Relaxed structures: R-3c AlF3(10-14) on P3221 SiO2(10-11)

2 cells of AlF3(10-14) on 2 of SiO2(10-11), with [1-210] along [1-210]; the film is strained by +1.6% and −1.2% in the plane and −0.5% along its normal. The learned potential PET-MAD placed the film on the substrate, for up to three pairs of terminations. DFT then relaxed up to 6 Å on each side of the interface, with the rest of the substrate held and the rest of the film rigid, and the same atoms of each slab alone.

The interface (32 Al, 96 F, 72 O and 36 Si atoms), relaxed in r2SCAN+rVV10:
236
Lattice="4.874 0 0 0 13.6808 0 0 0 56" pbc="T T F"
O 4.256 2.595 7.383
O 1.819 9.435 7.383
Si 3.633 3.105 8.676
Si 1.196 9.945 8.676
O 3.651 4.836 8.875
O 1.214 11.677 8.875
O 2.072 2.795 9.063
O 4.509 9.635 9.063
Si 3.029 5.871 9.838
Si 0.592 12.712 9.838
O 1.151 0.482 9.934
O 3.588 7.322 9.934
Si 1.095 2.146 10.125
O 4.458 2.668 10.072
Si 3.532 8.986 10.125
O 2.021 9.509 10.072
O 1.733 5.514 10.68
O 4.17 12.354 10.68
O 1.631 2.411 11.632
O 4.068 9.251 11.632
O 4.487 5.304 12.249
Si 1.123 5.906 12.154
O 2.05 12.145 12.249
Si 3.56 12.747 12.154
O 3.544 0.659 12.258
O 1.107 7.499 12.258
Si 2.595 1.862 12.784
Si 0.158 8.702 12.784
O 3.544 3.045 13.329
O 2.075 5.252 13.27
O 1.107 9.886 13.329
O 4.512 12.092 13.27
Si 3.569 4.657 13.455
Si 1.132 11.497 13.455
O 1.675 1.264 13.966
O 4.112 8.105 13.966
O 4.112 5.041 14.924
O 1.675 11.881 14.924
Si 1.132 1.648 15.434
Si 3.569 8.488 15.434
O 4.529 1.033 15.629
O 1.107 3.26 15.56
O 2.092 7.874 15.629
O 3.544 10.1 15.56
Si 0.173 4.455 16.105
Si 2.61 11.295 16.105
O 2.092 1.036 16.582
O 4.529 7.876 16.582
O 1.107 5.65 16.65
O 3.544 12.49 16.65
Si 3.569 0.421 16.777
Si 1.132 7.262 16.777
O 4.112 3.869 17.287
O 1.675 10.709 17.287
O 4.112 0.805 18.245
O 1.675 7.645 18.245
Si 3.569 4.253 18.755
Si 1.132 11.093 18.755
O 3.544 5.864 18.882
O 1.107 12.705 18.882
O 2.092 3.638 18.95
O 4.529 10.478 18.95
Si 0.173 0.219 19.427
Si 2.61 7.059 19.427
O 4.529 3.641 19.904
O 2.092 10.481 19.904
O 1.107 1.414 19.972
O 3.544 8.255 19.972
Si 1.132 3.026 20.099
Si 3.569 9.866 20.099
O 1.675 6.474 20.609
O 4.112 13.314 20.609
O 1.675 3.41 21.567
O 4.112 10.25 21.567
Si 3.553 0.017 22.076
Si 1.105 6.856 22.062
O 4.492 6.251 22.24
O 1.115 8.466 22.163
O 2.064 13.103 22.246
O 3.518 1.629 22.254
Si 0.203 9.667 22.725
Si 2.576 2.829 22.779
O 2.047 6.235 23.221
O 1.158 10.858 23.224
O 4.509 13.049 23.208
O 3.521 4.031 23.302
Si 3.536 5.643 23.393
Si 1.125 12.461 23.393
O 4.19 9.083 23.936
O 1.601 2.3 23.958
O 4.096 6.063 24.848
O 1.653 12.812 24.867
Si 1.06 2.66 25.44
Si 3.661 9.48 25.405
O 3.606 11.091 25.537
O 1.071 4.275 25.611
O 2.188 8.841 25.552
O 4.425 2.158 25.666
Si 0.16 5.519 26.032
Si 2.659 12.301 26.025
O 3.551 13.549 26.445
O 1.992 2.006 26.574
O 1.12 6.654 26.603
O 4.644 8.886 26.552
Si 1.26 8.267 26.744
Si 3.496 1.436 26.788
F 4.035 5.104 27.212
F 1.762 11.758 27.203
O 1.914 8.54 28.156
O 3.931 1.759 28.291
F 4.036 12.498 28.748
F 4.464 9.822 29.206
F 0.066 4.03 29.345
F 3.842 7.029 29.259
Al 3.017 8.821 29.399
Al 3.81 2.619 29.726
F 2.75 4.149 29.697
F 2.424 10.493 29.878
Al 3.982 5.445 29.965
Al 3.907 11.462 30.005
F 2.516 1.854 30.715
F 0.588 5.667 30.881
F 2.395 8.312 30.943
F 0.496 11.795 30.913
F 0.04 2.304 31.111
F 2.977 12.46 31.235
F 3.029 5.817 31.427
F 0.045 9.222 31.524
F 1.104 0.252 32.162
Al 1.494 1.978 32.232
F 1.865 3.737 32.219
Al 1.548 12.195 32.323
Al 1.512 5.486 32.42
Al 1.447 8.853 32.44
F 2.089 10.513 32.444
F 1.017 7.146 32.654
F 2.915 1.652 33.31
F 0.03 4.977 33.332
F 2.98 8.425 33.376
F 0.103 11.881 33.367
F 0.456 2.225 33.699
F 2.537 12.567 33.793
F 2.495 5.628 33.881
F 0.563 9.18 33.968
F 4.459 0.156 34.842
Al 3.95 1.866 34.843
F 3.443 3.576 34.844
Al 3.951 5.287 34.843
F 4.459 6.997 34.842
Al 3.95 8.706 34.843
F 3.443 10.417 34.844
Al 3.951 12.127 34.843
F 2.505 1.445 35.844
F 0.522 4.867 35.845
F 2.505 8.286 35.844
F 0.522 11.708 35.845
F 0.067 2.142 36.324
F 2.959 5.562 36.324
F 0.067 8.982 36.324
F 2.959 12.402 36.324
F 1.006 0.015 37.327
Al 1.514 1.726 37.326
F 2.022 3.436 37.325
Al 1.513 5.145 37.326
F 1.006 6.856 37.327
Al 1.514 8.566 37.326
F 2.022 10.276 37.325
Al 1.513 11.985 37.326
F 2.959 1.306 38.328
F 0.068 4.724 38.327
F 2.959 8.147 38.328
F 0.068 11.565 38.327
F 0.522 2.001 38.807
F 2.504 5.421 38.807
F 0.522 8.841 38.807
F 2.504 12.261 38.807
Al 3.95 1.584 39.808
F 3.443 3.295 39.809
Al 3.951 5.005 39.808
F 4.459 6.715 39.808
Al 3.95 8.424 39.808
F 3.443 10.135 39.809
Al 3.951 11.845 39.808
F 4.459 13.555 39.808
F 2.505 1.163 40.81
F 0.522 4.585 40.811
F 2.505 8.004 40.81
F 0.522 11.426 40.811
F 0.067 1.86 41.289
F 2.959 5.28 41.289
F 0.067 8.7 41.289
F 2.959 12.121 41.289
Al 1.514 1.444 42.291
F 2.022 3.154 42.29
Al 1.513 4.863 42.291
F 1.006 6.574 42.292
Al 1.514 8.284 42.291
F 2.022 9.994 42.29
Al 1.513 11.704 42.291
F 1.006 13.414 42.292
F 2.976 1.027 43.284
F 0.045 4.45 43.276
F 2.976 7.867 43.284
F 0.045 11.29 43.276
F 0.552 1.72 43.803
F 2.473 5.139 43.804
F 0.552 8.56 43.803
F 2.473 11.979 43.804
F 3.431 3.002 44.749
F 3.431 9.842 44.749
Al 3.971 1.299 44.777
Al 3.931 4.72 44.773
F 4.473 6.422 44.753
Al 3.971 8.139 44.777
Al 3.931 11.56 44.773
F 4.473 13.262 44.753
F 0.481 4.246 45.738
F 0.481 11.086 45.738
F 2.559 0.825 45.764
F 2.559 7.665 45.764
F 0.033 1.568 46.324
F 3.008 4.988 46.326
F 0.033 8.408 46.324
F 3.008 11.829 46.326
F 2.056 2.856 47.055
F 1.011 6.273 47.08
F 2.056 9.697 47.055
F 1.011 13.114 47.08
Al 1.548 1.144 47.189
Al 1.479 4.55 47.171
Al 1.548 7.985 47.189
Al 1.479 11.39 47.171
F 0.764 4.304 48.637
F 0.764 11.144 48.637
F 2.149 0.959 48.712
F 2.149 7.8 48.712

The strained slab of R-3c AlF3(10-14) alone (32 Al and 96 F atoms), relaxed in r2SCAN+rVV10:
128
Lattice="4.874 0 0 0 13.6808 0 0 0 33.6" pbc="T T F"
F 4.695 2.414 6.787
F 3.093 5.823 6.767
F 4.691 9.249 6.786
F 3.084 12.664 6.771
Al 3.934 2.155 8.221
Al 3.827 5.572 8.216
Al 3.93 8.995 8.22
Al 3.826 12.413 8.215
F 4.402 0.43 8.312
F 3.348 3.85 8.313
F 4.401 7.271 8.313
F 3.348 10.69 8.311
F 2.401 1.719 9.065
F 0.482 5.139 9.065
F 2.397 8.561 9.063
F 0.482 11.979 9.062
F 2.836 5.882 9.648
F 2.837 12.719 9.648
F 0.043 2.463 9.657
F 0.039 9.301 9.656
F 0.924 0.288 10.64
Al 1.468 1.989 10.618
F 1.96 3.708 10.641
Al 1.416 5.408 10.616
F 0.922 7.126 10.635
Al 1.465 8.828 10.616
F 1.958 10.547 10.638
Al 1.415 12.249 10.615
F 2.922 1.57 11.586
F 4.836 4.99 11.586
F 2.918 8.413 11.589
F 4.835 11.832 11.586
F 0.476 2.255 12.117
F 2.412 5.679 12.112
F 0.474 9.097 12.113
F 2.41 12.517 12.112
F 4.388 0.132 13.094
Al 3.879 1.841 13.094
F 3.371 3.552 13.095
Al 3.879 5.262 13.094
F 4.388 6.972 13.094
Al 3.879 8.682 13.094
F 3.371 10.392 13.095
Al 3.879 12.103 13.094
F 2.433 1.421 14.096
F 0.451 4.843 14.097
F 2.433 8.261 14.096
F 0.451 11.683 14.097
F 4.87 2.117 14.575
F 2.887 5.538 14.575
F 4.87 8.958 14.575
F 2.887 12.378 14.575
Al 1.442 1.701 15.577
F 1.951 3.411 15.576
Al 1.442 5.121 15.577
F 0.934 6.831 15.578
Al 1.442 8.542 15.577
F 1.951 10.252 15.576
Al 1.442 11.961 15.577
F 0.934 13.672 15.578
F 2.888 1.282 16.579
F 4.87 4.7 16.578
F 2.888 8.122 16.579
F 4.87 11.54 16.578
F 0.45 1.977 17.058
F 2.433 5.396 17.058
F 0.45 8.817 17.058
F 2.433 12.237 17.058
Al 3.879 1.559 18.06
F 3.371 3.27 18.061
Al 3.879 4.981 18.06
F 4.388 6.691 18.059
Al 3.879 8.4 18.06
F 3.371 10.111 18.061
Al 3.879 11.821 18.06
F 4.388 13.531 18.059
F 2.433 1.139 19.061
F 0.451 4.561 19.062
F 2.433 7.979 19.061
F 0.451 11.402 19.062
F 4.87 1.835 19.541
F 2.887 5.256 19.541
F 4.87 8.676 19.541
F 2.887 12.096 19.541
Al 1.442 1.419 20.542
F 1.951 3.13 20.542
Al 1.442 4.839 20.543
F 0.934 6.549 20.543
Al 1.442 8.26 20.542
F 1.951 9.97 20.542
Al 1.442 11.679 20.543
F 0.934 13.39 20.543
F 2.904 1.002 21.536
F 4.847 4.426 21.528
F 2.904 7.843 21.536
F 4.847 11.266 21.528
F 0.48 1.695 22.054
F 2.402 5.115 22.056
F 0.48 8.536 22.054
F 2.402 11.955 22.056
Al 3.899 1.275 23.028
F 3.359 2.977 23
Al 3.859 4.696 23.024
F 4.401 6.397 23.005
Al 3.899 8.115 23.028
F 3.359 9.818 23
Al 3.859 11.536 23.024
F 4.401 13.238 23.005
F 2.487 0.801 24.015
F 0.409 4.222 23.99
F 2.487 7.641 24.015
F 0.409 11.062 23.99
F 4.835 1.543 24.575
F 2.936 4.964 24.578
F 4.835 8.384 24.575
F 2.936 11.804 24.578
F 1.984 2.832 25.307
F 0.94 6.249 25.331
F 1.984 9.672 25.307
F 0.94 13.089 25.331
Al 1.476 1.12 25.44
Al 1.407 4.525 25.422
Al 1.476 7.961 25.44
Al 1.407 11.366 25.422
F 0.693 4.28 26.888
F 0.693 11.12 26.888
F 2.078 0.935 26.963
F 2.078 7.775 26.963

The interface (32 Al, 96 F, 72 O and 36 Si atoms), relaxed in r2SCAN+rVV10:
236
Lattice="4.874 0 0 0 13.6808 0 0 0 53.76" pbc="T T F"
O 3.217 0.142 7.09
O 0.78 6.982 7.09
O 3.18 5.485 7.237
O 0.743 12.325 7.237
Si 2.142 6.693 7.701
Si 4.579 13.533 7.701
O 1.702 3.316 7.822
O 4.139 10.157 7.822
Si 2.88 4.304 8.28
Si 0.443 11.144 8.28
O 0.51 1.047 8.435
O 2.947 7.887 8.435
Si 0.67 2.579 8.828
O 4.133 3.442 8.845
Si 3.107 9.419 8.828
O 1.696 10.282 8.845
O 1.983 5.482 9.279
O 4.42 12.323 9.279
O 1.455 2.608 10.277
O 3.892 9.449 10.277
O 3.413 0.697 10.648
O 0.976 7.538 10.648
Si 1.172 5.924 10.669
Si 3.609 12.764 10.669
O 4.59 5.261 10.87
O 2.153 12.101 10.87
Si 2.519 1.904 11.287
Si 0.082 8.745 11.287
O 2.13 5.372 11.845
O 4.567 12.213 11.845
O 3.544 3.045 11.866
O 1.107 9.886 11.866
Si 3.569 4.657 11.993
Si 1.132 11.497 11.993
O 1.675 1.264 12.503
O 4.112 8.105 12.503
O 4.112 5.041 13.461
O 1.675 11.881 13.461
Si 1.132 1.648 13.971
Si 3.569 8.488 13.971
O 1.107 3.26 14.098
O 3.544 10.1 14.098
O 4.529 1.033 14.166
O 2.092 7.874 14.166
Si 0.173 4.455 14.643
Si 2.61 11.295 14.643
O 2.092 1.036 15.119
O 4.529 7.876 15.119
O 1.107 5.65 15.188
O 3.544 12.49 15.188
Si 3.569 0.421 15.314
Si 1.132 7.262 15.314
O 4.112 3.869 15.824
O 1.675 10.709 15.824
O 4.112 0.805 16.783
O 1.675 7.645 16.783
Si 3.569 4.253 17.293
Si 1.132 11.093 17.293
O 3.544 5.864 17.419
O 1.107 12.705 17.419
O 2.092 3.638 17.488
O 4.529 10.478 17.488
Si 0.173 0.219 17.964
Si 2.61 7.059 17.964
O 4.529 3.641 18.441
O 2.092 10.481 18.441
O 1.107 1.414 18.509
O 3.544 8.255 18.509
Si 1.132 3.026 18.636
Si 3.569 9.866 18.636
O 1.675 6.474 19.146
O 4.112 13.314 19.146
O 1.675 3.41 20.104
O 4.112 10.25 20.104
Si 3.609 0.035 20.617
O 3.634 1.653 20.655
Si 1.242 6.868 20.661
O 1.081 8.478 20.794
O 2.126 13.147 20.852
O 4.744 6.141 21.038
Si 2.661 2.797 21.217
Si 0.193 9.725 21.298
O 2.324 6.375 21.732
O 3.554 3.984 21.806
O 1.158 10.913 21.789
O 4.565 13.125 21.771
Si 1.173 12.524 22.003
Si 3.659 5.569 22.085
O 1.74 2.098 22.362
O 4.163 9.263 22.576
O 1.666 12.883 23.482
O 1.226 4.306 23.615
Si 1.115 2.71 23.704
O 3.993 5.761 23.662
O 4.469 2.184 23.902
Si 3.631 9.756 24.016
O 1.306 6.92 24.214
O 3.61 11.333 24.176
O 2.101 9.337 24.288
Si 0.524 5.504 24.466
Si 2.515 12.393 24.805
Si 1.123 8.295 24.946
Si 3.475 1.558 24.983
O 1.998 2.174 24.969
O 3.475 0 25.139
O 4.523 8.927 25.136
O 1.494 12.022 25.943
O 0.61 5.236 25.998
F 4.14 2.08 26.384
F 1.496 8.091 26.553
F 3.884 11.514 26.773
F 3.377 4.428 27.101
Al 0.517 11.926 27.414
F 0.184 0.117 27.483
Al 0.012 5.031 27.629
F 4.46 6.926 27.666
F 0.823 10.107 27.719
F 0.792 3.305 27.82
Al 0.227 8.506 27.95
Al 0.108 1.75 27.999
F 1.547 5.539 28.707
F 3.599 8.987 28.701
F 1.776 12.318 28.659
F 3.478 2.044 28.764
F 4.221 11.804 29.206
F 4.124 4.882 29.313
F 1.229 8.187 29.305
F 1.129 1.389 29.372
Al 2.609 5.27 30.169
F 3.164 6.991 30.202
F 2.195 10.377 30.213
Al 2.751 12.09 30.157
F 3.16 0.157 30.258
Al 2.618 1.839 30.337
F 2.125 3.54 30.26
Al 2.683 8.688 30.283
F 4.123 2.269 31.227
F 1.213 5.695 31.238
F 4.157 9.088 31.206
F 1.268 12.499 31.23
F 3.623 5.017 31.721
F 1.699 8.419 31.748
F 3.67 11.832 31.709
F 1.69 1.555 31.799
F 4.587 0.279 32.722
Al 0.222 1.989 32.723
F 0.73 3.699 32.724
Al 0.222 5.41 32.723
F 4.587 7.119 32.722
Al 0.222 8.829 32.723
F 0.73 10.54 32.724
Al 0.222 12.25 32.723
F 3.65 2.408 33.725
F 1.667 5.83 33.724
F 3.65 9.249 33.725
F 1.667 12.671 33.724
F 1.213 1.713 34.204
F 4.105 5.134 34.204
F 1.213 8.554 34.204
F 4.105 11.974 34.204
F 3.167 0.42 35.206
Al 2.659 2.131 35.206
F 2.15 3.84 35.205
Al 2.659 5.55 35.206
F 3.167 7.26 35.206
Al 2.659 8.971 35.206
F 2.15 10.68 35.205
Al 2.659 12.39 35.206
F 4.104 2.551 36.207
F 1.213 5.969 36.208
F 4.104 9.392 36.207
F 1.213 12.81 36.208
F 1.668 1.855 36.687
F 3.65 5.275 36.687
F 1.668 8.695 36.687
F 3.65 12.115 36.687
F 4.587 0.561 37.688
Al 0.222 2.271 37.688
F 0.73 3.981 37.689
Al 0.222 5.692 37.688
F 4.587 7.401 37.688
Al 0.222 9.111 37.688
F 0.73 10.821 37.689
Al 0.222 12.532 37.688
F 3.65 2.69 38.691
F 1.667 6.112 38.69
F 3.65 9.53 38.691
F 1.667 12.953 38.69
F 1.213 1.995 39.17
F 4.105 5.416 39.17
F 1.213 8.836 39.17
F 4.105 12.256 39.17
F 3.167 0.702 40.172
Al 2.659 2.412 40.171
F 2.15 4.122 40.17
Al 2.659 5.832 40.171
F 3.167 7.542 40.172
Al 2.659 9.253 40.171
F 2.15 10.962 40.17
Al 2.659 12.672 40.171
F 4.121 2.824 41.167
F 1.197 6.25 41.159
F 4.121 9.665 41.167
F 1.197 13.09 41.159
F 1.688 2.145 41.678
F 3.622 5.552 41.679
F 1.688 8.985 41.678
F 3.622 12.392 41.679
F 4.573 0.858 42.626
F 0.747 4.276 42.624
Al 0.204 5.979 42.648
F 4.573 7.698 42.626
F 0.747 11.116 42.624
Al 0.204 12.82 42.648
Al 0.237 2.559 42.657
Al 0.237 9.399 42.657
F 1.617 6.458 43.634
F 1.617 13.298 43.634
F 3.715 3.03 43.661
F 3.715 9.871 43.661
F 1.16 2.282 44.201
F 4.154 5.704 44.193
F 1.16 9.122 44.201
F 4.154 12.544 44.193
F 3.191 0.999 44.924
F 2.156 4.419 44.918
F 3.191 7.84 44.924
F 2.156 11.259 44.918
Al 2.643 6.135 45.049
Al 2.643 12.975 45.049
Al 2.665 2.705 45.061
Al 2.665 9.545 45.061
F 3.071 2.858 46.643
F 2.093 6.31 46.592
F 3.071 9.699 46.643
F 2.093 13.151 46.592

The strained slab of R-3c AlF3(10-14) alone (32 Al and 96 F atoms), relaxed in r2SCAN+rVV10:
128
Lattice="4.874 0 0 0 13.6808 0 0 0 33.6" pbc="T T F"
F 0.993 1.441 6.736
F 1.004 8.276 6.739
F 4.272 4.844 6.77
F 4.262 11.684 6.774
Al 0.271 1.679 8.192
Al 0.167 5.098 8.2
Al 0.271 8.521 8.189
Al 0.166 11.936 8.2
F 0.749 3.403 8.291
F 4.568 6.822 8.288
F 0.753 10.242 8.288
F 4.569 13.66 8.29
F 3.616 2.112 9.038
F 1.703 5.535 9.04
F 3.617 8.956 9.04
F 1.7 12.373 9.045
F 1.263 1.367 9.624
F 4.06 4.783 9.636
F 1.262 8.211 9.621
F 4.062 11.629 9.64
F 3.174 0.123 10.617
Al 2.684 1.842 10.593
F 2.14 3.542 10.618
Al 2.632 5.261 10.594
F 3.172 6.963 10.615
Al 2.683 8.683 10.592
F 2.141 10.384 10.617
Al 2.633 12.102 10.595
F 4.135 2.262 11.568
F 1.181 5.684 11.568
F 4.134 9.106 11.568
F 1.181 12.519 11.567
F 1.687 1.571 12.088
F 3.627 4.994 12.091
F 1.69 8.413 12.092
F 3.624 11.836 12.095
F 4.587 0.278 13.072
Al 0.221 1.988 13.072
F 0.729 3.698 13.073
Al 0.221 5.409 13.073
F 4.587 7.119 13.072
Al 0.221 8.829 13.072
F 0.729 10.539 13.073
Al 0.221 12.25 13.073
F 3.649 2.408 14.075
F 1.667 5.83 14.074
F 3.649 9.248 14.075
F 1.667 12.67 14.074
F 1.213 1.713 14.554
F 4.105 5.133 14.554
F 1.213 8.553 14.554
F 4.105 11.974 14.554
F 3.166 0.419 15.556
Al 2.658 2.13 15.555
F 2.15 3.839 15.555
Al 2.658 5.549 15.555
F 3.166 7.26 15.556
Al 2.658 8.97 15.555
F 2.15 10.68 15.555
Al 2.658 12.39 15.555
F 4.104 2.55 16.556
F 1.212 5.969 16.558
F 4.104 9.391 16.556
F 1.212 12.809 16.558
F 1.668 1.854 17.036
F 3.65 5.274 17.036
F 1.668 8.694 17.036
F 3.65 12.114 17.036
F 4.587 0.56 18.037
Al 0.221 2.27 18.038
F 0.729 3.98 18.039
Al 0.221 5.691 18.038
F 4.587 7.4 18.037
Al 0.221 9.11 18.038
F 0.729 10.821 18.039
Al 0.221 12.531 18.038
F 3.649 2.689 19.04
F 1.667 6.112 19.039
F 3.649 9.53 19.04
F 1.667 12.952 19.039
F 1.213 1.995 19.519
F 4.105 5.415 19.519
F 1.213 8.835 19.519
F 4.105 12.255 19.519
F 3.166 0.701 20.521
Al 2.658 2.412 20.521
F 2.15 4.121 20.52
Al 2.658 5.831 20.521
F 3.166 7.541 20.521
Al 2.658 9.252 20.521
F 2.15 10.961 20.52
Al 2.658 12.671 20.521
F 4.12 2.824 21.516
F 1.196 6.249 21.508
F 4.12 9.664 21.516
F 1.196 13.089 21.508
F 1.688 2.144 22.028
F 3.621 5.551 22.028
F 1.688 8.985 22.028
F 3.621 12.392 22.028
F 4.573 0.857 22.976
Al 0.237 2.558 23.006
F 0.747 4.275 22.974
Al 0.204 5.979 22.998
F 4.573 7.697 22.976
Al 0.237 9.399 23.006
F 0.747 11.115 22.974
Al 0.204 12.819 22.998
F 3.714 3.03 24.011
F 1.617 6.457 23.983
F 3.714 9.87 24.011
F 1.617 13.298 23.983
F 4.154 5.703 24.542
F 4.154 12.543 24.542
F 1.159 2.281 24.55
F 1.159 9.121 24.55
F 3.19 0.999 25.274
F 2.156 4.418 25.267
F 3.19 7.839 25.274
F 2.156 11.258 25.267
Al 2.664 2.704 25.41
Al 2.642 6.134 25.398
Al 2.664 9.544 25.41
Al 2.642 12.975 25.398
F 2.092 6.309 26.942
F 2.092 13.15 26.942
F 3.07 2.858 26.992
F 3.07 9.698 26.992
